Crystal record: AuSbAs (P213)

AuSbAs was derived from AuBiAs (P213; itself a constructed crystal) by replacing Bi by Sb.

We optimised the atoms and lattice with plane-wave r2SCAN in our DFT code, keeping the symmetry. For comparison we relaxed it with PBEsol (our DFT code), the machine-learned potential PET-OMAD-S and SOGGA (VASP).

Computing times, on virtual CPUs of a shared AMD EPYC server
Method | k-points | One run
r2SCAN (our DFT code) | 5×5×5 | 64 s on 1 CPU
PBEsol (our DFT code) | 5×5×5 | 27 s on 1 CPU
SOGGA (VASP) | 5×5×5 | not given
r2SCAN+SOC (our DFT code) | 5×5×5 | 69 s on 2 CPUs
PET-OMAD-S | n/a | under 1 s on 1 CPU
One run is the wall time to compute the 12-atom cell from scratch, at fixed geometry with those k-points, plus any analysis of its bands, orbitals and charges, which differs between methods.

SOGGA is a GGA for solids, which keeps the gradient expansion to second order. The density of states is a broadened average over interpolated bands, and can be 20% or more from the value at the Fermi level itself.

The crystal is cubic (P213). Its primitive cell in extended XYZ format, in Å:
12
Lattice="6.4948 0 0 0 6.4948 0 0 0 6.4948" pbc="T T T"
As 4.013 4.013 4.013
As 5.729 2.482 0.765
As 0.765 5.729 2.482
As 2.482 0.765 5.729
Au 0.068 0.068 0.068
Au 3.179 6.427 3.316
Au 3.316 3.179 6.427
Au 6.427 3.316 3.179
Sb 2.476 2.476 2.476
Sb 0.772 4.019 5.723
Sb 5.723 0.772 4.019
Sb 4.019 5.723 0.772

Formation energy (eV/atom): r2SCAN gives −0.031, PBEsol gives −0.055, PET-OMAD-S gives −0.052, SOGGA gives −0.059
Volume per atom (Å³): r2SCAN gives 22.83, PBEsol gives 22.25, PET-OMAD-S gives 22.26, SOGGA gives 21.87
Bulk modulus (GPa): r2SCAN gives 90, PBEsol gives 96, PET-OMAD-S gives 89
Density of states within 0.4 eV of E_F (states/eV per atom): r2SCAN gives 0.39, PBEsol gives 0.39, SOGGA gives 0.39
Shear modulus (GPa): r2SCAN gives 31, PBEsol gives 29, PET-OMAD-S gives 29
Debye temperature from elasticity (K): r2SCAN gives 212, PBEsol gives 207, PET-OMAD-S gives 203

It has no band gap in r2SCAN.

At 0 K, PBEsol finds no imaginary vibration at the zone centre.